Relaxed structures from a DFT study of N on O's site next to interstitial H in HfO2 (Pca21)

They can include metastable forms and reference structures, such as a clean host or a free molecule. Learned potentials proposed many of the starting structures, and made any amorphous part.

A periodic cell (HHf48NO95, charge -2), relaxed in DD-r2SCAN (21.2% exact exchange):
145
Lattice="-5.2256 -10.0338 5.043 -5.2256 5.0169 -10.086 5.2256 -5.0169 -10.086" pbc="T T T"
Hf -0.128 -1.113 -17.601
O -1.404 -4.835 -16.384
O -1.43 0.163 -16.41
O -0.704 -2.176 -15.818
Hf -2.452 -6.205 -15.118
Hf 0.166 -3.846 -15.103
Hf -2.434 -1.156 -15.128
O -1.217 -4.822 -13.857
O -3.832 -0.188 -13.867
O -1.22 0.216 -13.883
O -3.791 -5.208 -13.841
O -4.524 -7.868 -13.515
O -1.858 -7.205 -13.389
O -4.522 -2.842 -13.314
O -1.927 -2.142 -13.302
O 0.648 -2.929 -13.244
Hf -2.832 -8.9 -12.653
Hf -0.193 -6.194 -12.6
Hf -2.792 -3.833 -12.581
Hf 2.429 -3.835 -12.6
Hf -0.187 -1.177 -12.585
Hf -2.768 1.165 -12.613
Hf -5.283 -6.305 -12.487
N -3.95 -10.166 -11.35
O -1.336 -9.775 -11.373
O 3.814 -4.85 -11.369
O -3.564 -7.478 -11.261
O 1.194 -5.226 -11.328
O -4.065 -5.053 -11.334
O -1.435 -4.862 -11.329
O -4.011 -0.179 -11.342
O -1.391 0.196 -11.344
O -0.749 -7.199 -10.758
O 1.925 -2.871 -10.758
O -3.312 -2.807 -10.766
O -0.705 -2.166 -10.755
O -5.929 -2.143 -10.808
O -3.303 2.145 -10.779
O -5.968 -7.212 -10.718
Hf -2.475 -11.126 -10.117
Hf 0.178 -8.888 -10.087
Hf -2.466 -6.238 -10.061
Hf 2.783 -6.193 -10.068
Hf 0.168 -3.855 -10.073
Hf -5.082 -3.813 -10.066
Hf -2.439 -1.146 -10.063
Hf -5.054 1.186 -10.068
Hf -4.899 -8.865 -10.031
H -2.947 -8.621 -9.566
O -1.18 -9.891 -8.82
O -3.851 -5.227 -8.823
O 1.394 -5.213 -8.814
O -6.454 -4.817 -8.822
O -1.224 -4.801 -8.817
O 4.013 -4.821 -8.845
O -3.825 -0.179 -8.811
O -6.435 0.191 -8.822
O -1.2 0.202 -8.819
O -3.907 -10.411 -8.729
O -1.92 -12.214 -8.263
O 0.68 -7.878 -8.266
O 3.301 -7.184 -8.281
O -4.523 -2.856 -8.253
O 0.695 -2.858 -8.263
O -7.125 -2.166 -8.295
O -4.585 -7.9 -8.156
O -7.18 -7.137 -8.219
O -1.926 -7.098 -8.176
O -1.927 -2.143 -8.239
O -4.531 2.167 -8.25
Hf -0.178 -11.221 -7.554
Hf -2.799 -8.886 -7.636
Hf -8.01 -3.854 -7.595
Hf -2.782 -3.857 -7.562
Hf 2.457 -3.849 -7.558
Hf -5.396 -1.16 -7.555
Hf -0.166 -1.166 -7.56
Hf 2.442 -8.85 -7.546
Hf -5.408 -6.173 -7.546
Hf -0.168 -6.183 -7.545
Hf -2.79 1.195 -7.539
O -9.225 -5.23 -6.354
O -4.002 -10.233 -6.27
O 1.205 -10.231 -6.29
O -1.394 -9.835 -6.304
O -4.014 -5.2 -6.299
O 1.205 -5.202 -6.292
O -6.623 -4.815 -6.312
O -1.399 -4.813 -6.291
O -4.014 -0.192 -6.295
O -1.401 0.194 -6.308
O -0.722 -12.215 -5.786
O -8.537 -2.857 -5.823
O -5.914 -2.161 -5.77
O -3.298 -7.876 -5.735
O 1.915 -7.874 -5.748
O -5.912 -7.165 -5.725
O -0.674 -7.163 -5.711
O -3.306 -2.862 -5.739
O 1.895 -2.858 -5.748
O -0.696 -2.148 -5.74
O -3.303 2.143 -5.705
Hf 0.159 -13.909 -5.108
Hf -7.663 -6.193 -5.061
Hf -2.414 -11.197 -5.018
Hf -5.025 -8.86 -5.039
Hf 0.164 -8.884 -5.016
Hf -2.439 -6.205 -5.042
Hf -5.062 -3.84 -5.032
Hf 0.163 -3.847 -5.04
Hf -2.451 -1.163 -5.044
O -9.068 -5.222 -3.857
O -3.81 -10.229 -3.767
O -1.175 -9.875 -3.755
O -3.822 -5.21 -3.784
O -6.439 -4.85 -3.808
O -1.216 -4.824 -3.775
O -3.834 -0.22 -3.772
O -1.223 0.19 -3.797
O -1.886 -12.197 -3.183
O -4.514 -7.879 -3.218
O -7.144 -7.17 -3.228
O -1.91 -7.179 -3.22
O -4.524 -2.87 -3.212
O 0.696 -2.866 -3.227
O -1.916 -2.169 -3.239
Hf -2.75 -8.888 -2.51
Hf -5.393 -6.185 -2.528
Hf -0.16 -6.175 -2.523
Hf -2.779 -3.854 -2.522
Hf -0.178 -1.174 -2.545
O -4.021 -10.218 -1.266
O -3.986 -5.229 -1.262
O -1.391 -4.811 -1.255
O -1.413 -9.864 -1.238
O -3.304 -7.879 -0.699
O -5.94 -7.159 -0.733
O -3.322 -2.861 -0.709
O -0.697 -2.159 -0.717
Hf -2.454 -11.213 0.006
Hf -5.073 -8.848 -0.015
Hf -2.443 -6.178 0
O -3.853 -10.225 1.237
O -3.812 -5.203 1.266
O -4.526 -7.875 1.786

A periodic cell (HHf48NO95, charge +2), relaxed in r2SCAN:
145
Lattice="-5.2462 -10.0603 5.0588 -5.2462 5.0301 -10.1176 5.2462 -5.0301 -10.1176" pbc="T T T"
Hf -0.08 -1.125 -17.854
O -1.393 -4.825 -16.391
O -1.387 -0.049 -16.427
N 0.183 -2.265 -15.964
O -3.206 -2.838 -15.893
O 1.623 -2.668 -15.918
Hf -2.477 -6.234 -15.158
H 0.167 -1.557 -15.237
Hf -2.607 -1.097 -15.09
Hf 0.14 -4.157 -15.031
O -3.835 -5.211 -13.904
O -3.88 -0.161 -13.875
O -1.232 0.179 -13.916
O -1.244 -4.925 -13.824
O -1.857 -2.227 -13.472
O -4.529 -7.877 -13.394
O -4.505 -2.826 -13.385
O -1.915 -7.208 -13.337
O 0.693 -2.931 -13.318
Hf -2.787 -8.876 -12.657
Hf -5.422 -6.205 -12.658
Hf -2.795 -3.87 -12.628
Hf 2.463 -3.834 -12.62
Hf -0.167 -1.195 -12.622
Hf -2.786 1.207 -12.625
Hf -0.165 -6.274 -12.55
O -3.989 -10.165 -11.431
O -1.353 -9.812 -11.386
O -4.044 -5.227 -11.378
O 3.846 -4.834 -11.377
O -4.033 -0.201 -11.378
O -1.406 0.172 -11.39
O 1.228 -5.224 -11.348
O -1.412 -4.839 -11.344
O -5.977 -7.25 -10.876
O -3.314 -7.875 -10.812
O -0.689 -7.186 -10.76
O -3.334 -2.862 -10.848
O 1.928 -2.854 -10.819
O -5.964 -2.18 -10.825
O -0.709 -2.18 -10.831
O -3.312 2.159 -10.835
Hf -2.371 -11.101 -10.098
Hf -5.069 -8.868 -10.114
Hf 0.221 -8.881 -10.107
Hf -2.461 -6.192 -10.086
Hf 2.801 -6.192 -10.103
Hf -5.085 -3.866 -10.116
Hf 0.177 -3.864 -10.097
Hf -2.462 -1.185 -10.127
Hf -5.086 1.168 -10.132
O -3.864 -10.286 -8.864
O -1.219 -9.838 -8.853
O -6.469 -4.841 -8.863
O 4.024 -4.778 -8.862
O -3.845 -0.213 -8.858
O -1.235 0.203 -8.866
O -3.845 -5.218 -8.845
O 1.423 -5.227 -8.817
O -1.211 -4.827 -8.827
O -6.454 0.189 -8.831
O -4.495 2.168 -8.374
O -1.922 -12.212 -8.328
O -4.548 -7.899 -8.31
O 0.734 -7.887 -8.281
O -7.161 -7.185 -8.303
O -1.927 -7.183 -8.256
O 3.398 -7.2 -8.288
O -4.546 -2.866 -8.298
O 0.72 -2.868 -8.279
O -7.164 -2.165 -8.283
O -1.921 -2.16 -8.297
Hf -2.786 1.136 -7.672
Hf -0.158 -11.225 -7.577
Hf -2.803 -8.876 -7.569
Hf 2.482 -8.878 -7.589
Hf -5.409 -6.19 -7.59
Hf -0.17 -6.2 -7.577
Hf -8.042 -3.87 -7.608
Hf -2.789 -3.857 -7.578
Hf 2.469 -3.865 -7.561
Hf -5.417 -1.191 -7.585
Hf -0.165 -1.171 -7.608
O -4.028 -10.253 -6.327
O 1.232 -10.236 -6.316
O -1.399 -9.856 -6.328
O -9.264 -5.223 -6.344
O -4.026 -5.227 -6.318
O 1.179 -5.2 -6.292
O -6.639 -4.821 -6.332
O -1.414 -4.826 -6.303
O -3.989 -0.19 -6.318
O -1.435 0.238 -6.324
O -0.699 -12.212 -5.786
O -3.319 -7.899 -5.766
O -5.945 -7.2 -5.786
O -0.667 -7.187 -5.75
O -8.564 -2.866 -5.791
O -3.32 -2.868 -5.758
O -0.685 -2.138 -5.782
O 1.945 -2.904 -5.738
O -5.925 -2.134 -5.733
Hf 0.172 -13.898 -5.093
Hf -2.45 -11.221 -5.054
Hf -5.074 -8.884 -5.064
Hf 0.187 -8.884 -5.055
Hf -7.682 -6.203 -5.083
Hf -2.448 -6.203 -5.054
Hf -5.072 -3.862 -5.053
Hf -2.421 -1.191 -5.063
Hf 0.134 -3.829 -5.042
O -3.847 -10.252 -3.799
O -1.203 -9.855 -3.802
O -9.078 -5.205 -3.841
O -3.841 -5.236 -3.794
O -6.465 -4.85 -3.801
O -1.223 -4.845 -3.777
O -3.816 -0.262 -3.751
O -1.225 0.196 -3.793
O -1.906 -2.19 -3.256
O -1.931 -12.218 -3.237
O -4.556 -7.9 -3.242
O -7.175 -7.196 -3.249
O -1.926 -7.205 -3.233
O -4.554 -2.9 -3.205
O 0.703 -2.852 -3.232
Hf -2.802 -8.89 -2.525
Hf -5.416 -6.203 -2.542
Hf -0.196 -6.214 -2.505
Hf -2.787 -3.873 -2.531
Hf -0.173 -1.166 -2.528
O -4.043 -10.263 -1.268
O -1.416 -9.88 -1.266
O -4.024 -5.247 -1.254
O -1.415 -4.84 -1.246
O -3.357 -7.89 -0.712
O -6.06 -7.224 -0.733
O -3.312 -2.856 -0.711
O -0.691 -2.15 -0.701
Hf -2.466 -11.235 -0.004
Hf -5.09 -8.892 -0.002
Hf -2.461 -6.211 0.012
O -3.851 -10.252 1.247
O -3.838 -5.221 1.274
O -4.551 -7.887 1.81

A periodic cell (HHf48NO95), relaxed in r2SCAN:
145
Lattice="-5.2462 -10.0603 5.0588 -5.2462 5.0301 -10.1176 5.2462 -5.0301 -10.1176" pbc="T T T"
Hf -0.18 -1.165 -17.747
O -1.393 -4.829 -16.434
O -1.409 0.23 -16.448
N -0.641 -2.127 -15.805
H 0.077 -1.56 -15.361
Hf -2.455 -6.205 -15.169
Hf 0.181 -3.946 -15.164
Hf -2.48 -1.158 -15.173
O -3.843 -5.224 -13.91
O -1.223 -4.846 -13.896
O -3.859 -0.183 -13.898
O -1.225 0.202 -13.91
O -4.552 -7.896 -13.353
O -4.557 -2.869 -13.351
O -1.928 -7.196 -13.348
O 0.686 -2.891 -13.323
O -1.966 -2.133 -13.291
Hf -2.795 -8.893 -12.646
Hf -5.417 -6.197 -12.649
Hf -0.172 -6.214 -12.63
Hf -2.797 -3.853 -12.634
Hf 2.449 -3.854 -12.645
Hf -0.186 -1.184 -12.637
Hf -2.792 1.173 -12.645
O -4.022 -10.257 -11.394
O -1.396 -9.861 -11.384
O -4.029 -5.226 -11.379
O 1.219 -5.229 -11.374
O -1.406 -4.835 -11.373
O 3.841 -4.832 -11.387
O -4.026 -0.196 -11.376
O -1.403 0.2 -11.376
O -3.321 -7.899 -10.822
O -5.939 -7.177 -10.818
O -0.698 -7.193 -10.813
O -3.322 -2.874 -10.804
O 1.932 -2.872 -10.813
O -5.94 -2.158 -10.816
O -0.694 -2.157 -10.803
O -3.319 2.165 -10.826
Hf -2.429 -11.24 -10.121
Hf -5.084 -8.876 -10.123
Hf 0.174 -8.891 -10.116
Hf -2.456 -6.202 -10.111
Hf 2.788 -6.195 -10.122
Hf -5.079 -3.86 -10.115
Hf 0.169 -3.859 -10.112
Hf -2.456 -1.17 -10.114
Hf -5.072 1.174 -10.117
O -3.852 -10.276 -8.866
O -1.219 -9.867 -8.854
O -6.467 -4.833 -8.85
O 4.012 -4.82 -8.869
O -3.845 -0.194 -8.85
O -1.222 0.199 -8.852
O -3.844 -5.229 -8.849
O 1.399 -5.231 -8.847
O -1.222 -4.835 -8.847
O -6.467 0.2 -8.85
O -1.922 -12.221 -8.289
O -4.551 -7.902 -8.296
O 0.699 -7.902 -8.289
O -7.173 -7.189 -8.292
O -1.928 -7.197 -8.289
O 3.322 -7.19 -8.285
O -4.553 -2.874 -8.285
O 0.691 -2.868 -8.292
O -7.173 -2.16 -8.291
O -1.932 -2.158 -8.284
O -4.536 2.17 -8.307
Hf -0.167 -11.231 -7.585
Hf -2.801 -8.899 -7.595
Hf 2.452 -8.891 -7.588
Hf -5.417 -6.203 -7.587
Hf -0.173 -6.203 -7.586
Hf -8.04 -3.859 -7.589
Hf -2.794 -3.859 -7.583
Hf 2.449 -3.852 -7.588
Hf -5.417 -1.177 -7.595
Hf -0.171 -1.168 -7.592
Hf -2.791 1.176 -7.581
O -4.028 -10.26 -6.328
O 1.225 -10.254 -6.322
O -1.403 -9.861 -6.326
O -9.272 -5.223 -6.326
O -4.03 -5.229 -6.321
O 1.211 -5.22 -6.321
O -6.65 -4.832 -6.323
O -1.407 -4.837 -6.321
O -4.006 -0.228 -6.33
O -1.392 0.197 -6.324
O -0.694 -12.215 -5.762
O -3.319 -7.902 -5.769
O 1.939 -7.896 -5.765
O -5.942 -7.191 -5.763
O -0.692 -7.19 -5.758
O -8.565 -2.865 -5.765
O -3.314 -2.879 -5.751
O 1.923 -2.864 -5.76
O -5.94 -2.156 -5.758
O -0.695 -2.162 -5.766
O -3.288 2.132 -5.735
Hf 0.17 -13.913 -5.064
Hf -2.453 -11.23 -5.059
Hf -5.076 -8.891 -5.062
Hf 0.172 -8.888 -5.057
Hf -7.697 -6.201 -5.059
Hf -2.454 -6.206 -5.059
Hf -5.076 -3.858 -5.058
Hf 0.166 -3.856 -5.053
Hf -2.439 -1.179 -5.06
O -3.844 -10.255 -3.797
O -1.22 -9.861 -3.797
O -9.087 -5.216 -3.805
O -3.843 -5.229 -3.794
O -6.465 -4.835 -3.795
O -1.224 -4.834 -3.792
O -3.831 -0.221 -3.779
O -1.216 0.194 -3.796
O -1.929 -12.213 -3.229
O -4.549 -7.898 -3.238
O -7.171 -7.188 -3.228
O -1.929 -7.19 -3.231
O -4.554 -2.876 -3.225
O 0.698 -2.861 -3.233
O -1.921 -2.167 -3.232
Hf -2.794 -8.888 -2.53
Hf -5.41 -6.199 -2.534
Hf -0.172 -6.199 -2.526
Hf -2.793 -3.861 -2.53
Hf -0.17 -1.169 -2.527
O -4.024 -10.257 -1.267
O -1.403 -9.858 -1.266
O -4.022 -5.227 -1.264
O -1.403 -4.831 -1.263
O -3.315 -7.9 -0.704
O -5.927 -7.188 -0.704
O -3.32 -2.868 -0.703
O -0.697 -2.155 -0.696
Hf -2.454 -11.229 -0.001
Hf -5.073 -8.893 0
Hf -2.452 -6.202 -0.001
O -3.841 -10.254 1.263
O -3.842 -5.228 1.265
O -4.549 -7.898 1.827

A periodic cell (HHf48NO95, charge -2), relaxed in r2SCAN:
145
Lattice="-5.2462 -10.0603 5.0588 -5.2462 5.0301 -10.1176 5.2462 -5.0301 -10.1176" pbc="T T T"
Hf -0.128 -1.114 -17.657
O -1.441 0.164 -16.461
O -1.414 -4.846 -16.433
O -0.704 -2.181 -15.866
Hf -2.46 -6.222 -15.167
Hf 0.168 -3.855 -15.152
Hf -2.444 -1.16 -15.178
O -3.801 -5.224 -13.883
O -1.217 -4.833 -13.898
O -3.843 -0.191 -13.908
O -1.221 0.218 -13.926
O -4.545 -7.89 -13.555
O -1.868 -7.225 -13.429
O -4.541 -2.848 -13.356
O 0.649 -2.937 -13.285
O -1.936 -2.149 -13.344
Hf -2.844 -8.926 -12.696
Hf -2.779 1.167 -12.655
Hf -0.194 -6.21 -12.642
Hf -2.804 -3.844 -12.623
Hf 2.437 -3.845 -12.641
Hf -0.191 -1.181 -12.627
Hf -5.308 -6.322 -12.531
N -3.968 -10.194 -11.385
O -1.346 -9.796 -11.408
O 1.194 -5.242 -11.361
O -4.088 -5.066 -11.371
O -1.447 -4.873 -11.362
O 3.825 -4.861 -11.403
O -4.031 -0.181 -11.375
O -1.401 0.198 -11.378
O -3.569 -7.499 -11.295
O -5.986 -7.231 -10.753
O -0.748 -7.218 -10.79
O 1.934 -2.878 -10.791
O -3.324 -2.814 -10.799
O -0.706 -2.172 -10.788
O -5.951 -2.149 -10.842
O -3.314 2.151 -10.812
Hf -2.485 -11.153 -10.152
Hf -4.913 -8.886 -10.062
Hf 0.18 -8.911 -10.121
Hf -2.473 -6.254 -10.095
Hf 2.795 -6.21 -10.101
Hf 0.17 -3.864 -10.106
Hf -5.102 -3.822 -10.099
Hf -2.449 -1.149 -10.096
Hf -5.074 1.19 -10.101
H -2.966 -8.649 -9.593
O 4.033 -4.832 -8.871
O -3.92 -10.445 -8.754
O -1.183 -9.915 -8.846
O -3.861 -5.243 -8.849
O 1.404 -5.228 -8.84
O -6.476 -4.829 -8.848
O -1.224 -4.81 -8.841
O -3.835 -0.181 -8.836
O -6.456 0.193 -8.848
O -1.2 0.204 -8.846
O -1.929 -12.247 -8.288
O 0.681 -7.898 -8.291
O 3.313 -7.204 -8.306
O -4.542 -2.862 -8.277
O 0.697 -2.864 -8.289
O -7.155 -2.172 -8.32
O -1.936 -2.149 -8.264
O -4.551 2.174 -8.275
O -4.603 -7.921 -8.178
O -7.207 -7.158 -8.246
O -1.933 -7.12 -8.204
Hf -2.812 -8.911 -7.661
Hf -0.179 -11.251 -7.579
Hf 2.451 -8.873 -7.571
Hf -5.429 -6.188 -7.572
Hf -0.169 -6.2 -7.571
Hf -8.042 -3.864 -7.621
Hf -2.793 -3.867 -7.588
Hf 2.466 -3.86 -7.584
Hf -5.418 -1.162 -7.581
Hf -0.168 -1.169 -7.587
Hf -2.802 1.2 -7.564
O -9.265 -5.246 -6.373
O -4.022 -10.261 -6.288
O 1.205 -10.261 -6.307
O -1.405 -9.859 -6.322
O -4.034 -5.215 -6.317
O 1.205 -5.218 -6.31
O -6.653 -4.826 -6.331
O -1.409 -4.825 -6.308
O -4.034 -0.193 -6.312
O -1.412 0.197 -6.325
O -0.722 -12.247 -5.803
O -3.31 -7.895 -5.753
O 1.924 -7.894 -5.766
O -8.568 -2.865 -5.84
O -3.317 -2.868 -5.756
O 1.906 -2.866 -5.765
O -5.935 -2.167 -5.788
O -0.697 -2.154 -5.758
O -5.935 -7.185 -5.743
O -0.676 -7.184 -5.73
O -3.315 2.152 -5.723
Hf 0.16 -13.946 -5.127
Hf -5.045 -8.882 -5.057
Hf -7.692 -6.209 -5.08
Hf -2.447 -6.221 -5.06
Hf 0.164 -3.857 -5.058
Hf -5.081 -3.849 -5.05
Hf -2.46 -1.165 -5.062
Hf -2.423 -11.226 -5.037
Hf 0.165 -8.908 -5.034
O -9.1 -5.239 -3.868
O -3.819 -10.257 -3.778
O -1.173 -9.901 -3.764
O -3.832 -5.226 -3.794
O -6.46 -4.862 -3.819
O -1.216 -4.834 -3.784
O -3.844 -0.224 -3.781
O -1.224 0.192 -3.807
O -1.896 -12.23 -3.193
O -4.534 -7.898 -3.227
O -7.174 -7.189 -3.238
O -1.918 -7.199 -3.23
O -4.544 -2.877 -3.221
O 0.698 -2.872 -3.237
O -1.925 -2.175 -3.248
Hf -0.179 -1.177 -2.555
Hf -2.762 -8.911 -2.52
Hf -5.415 -6.201 -2.538
Hf -0.161 -6.191 -2.533
Hf -2.79 -3.864 -2.532
O -4.043 -10.246 -1.268
O -4.006 -5.245 -1.264
O -1.402 -4.821 -1.257
O -1.425 -9.887 -1.24
O -3.316 -7.899 -0.701
O -5.963 -7.178 -0.735
O -3.334 -2.868 -0.711
O -0.697 -2.166 -0.719
Hf -2.463 -11.243 0.004
Hf -5.093 -8.871 -0.018
Hf -2.452 -6.194 -0.002
O -3.863 -10.254 1.242
O -3.824 -5.218 1.271
O -4.546 -7.896 1.792
